Relaxed surfaces of LiCsSn2 (R-3m)

Miller indices refer to the conventional cell with roughly a = 4.8 Å, c = 20.7 Å. A slab's termination, or an adsorbate's site, needn't be the most stable one. Unless it was free, the lattice is the bulk crystal's, which may come from another functional.

A (0001) slab (4 Cs, 4 Li and 8 Sn atoms), relaxed in r2SCAN+rVV10:
16
Lattice="4.6821 0 0 0 8.1096 0 0 0 30.9433" pbc="T T F"
Cs 0 7.97 8.488
Sn 0 2.754 10.981
Sn 2.341 6.709 11.095
Li 2.341 1.336 11.68
Li 0 5.418 12.091
Sn 0 0.031 12.597
Sn 2.341 4.016 12.563
Cs 0 2.682 15.471
Cs 2.341 6.78 15.473
Sn 2.341 1.321 18.347
Sn 0 5.445 18.381
Li 2.341 4.043 18.852
Li 0 0.016 19.263
Sn 0 2.753 19.848
Sn 2.341 6.707 19.962
Cs 2.341 1.491 22.456

A (11-29) slab (14 Cs, 14 Li and 28 Sn atoms), relaxed in r2SCAN+rVV10:
56
Lattice="10.2066 0 0 2.1478 16.0764 0 0 0 28.1751" pbc="T T F"
Cs 10.868 15.307 8.042
Li 2.512 5.229 8.637
Sn 4.411 15.851 8.936
Sn 3.363 7.804 8.966
Li 4.034 13.175 8.991
Sn 2.66 2.503 9.081
Sn 3.764 10.512 9.132
Cs 7.957 11.029 9.69
Cs 6.814 3.44 9.778
Sn 10.608 4.085 10.213
Sn 11.684 12.185 10.18
Li 1.542 9.36 10.471
Li 0.729 1.32 10.767
Sn 1.855 6.61 11.274
Sn 2.955 14.644 11.342
Cs 5.855 7.455 11.74
Sn 8.47 0.267 11.829
Cs 6.91 15.463 11.756
Sn 9.553 8.269 11.874
Li 9.764 5.54 12.463
Li 10.863 13.588 12.499
Sn 9.832 2.782 12.903
Sn 10.962 10.815 12.872
Cs 4.591 11.572 13.11
Cs 3.494 3.575 13.172
Sn 7.338 4.462 13.534
Sn 8.442 12.474 13.55
Li 7.511 1.72 14.092
Li 8.615 9.761 14.083
Sn 8.788 7.02 14.642
Sn 9.832 15.084 14.626
Cs 2.426 7.907 15.003
Cs 3.476 15.986 15.065
Sn 5.164 0.667 15.303
Sn 6.294 8.699 15.272
Li 6.363 5.942 15.712
Li 7.411 13.97 15.676
Sn 6.573 3.213 16.301
Sn 7.656 11.215 16.346
Cs 10.271 4.026 16.435
Cs 11.364 12.095 16.419
Sn 5.112 12.914 16.833
Sn 4.064 4.872 16.901
Li 5.191 10.162 17.408
Li 4.377 2.122 17.704
Sn 5.518 7.397 17.962
Sn 6.59 15.373 17.995
Cs 9.312 8.042 18.397
Cs 8.17 0.452 18.485
Sn 2.155 0.97 19.043
Sn 3.26 8.979 19.094
Sn 2.557 3.678 19.209
Sn 3.656 11.707 19.239
Li 4.034 14.383 19.184
Li 3.408 6.252 19.538
Cs 7.406 12.251 20.133
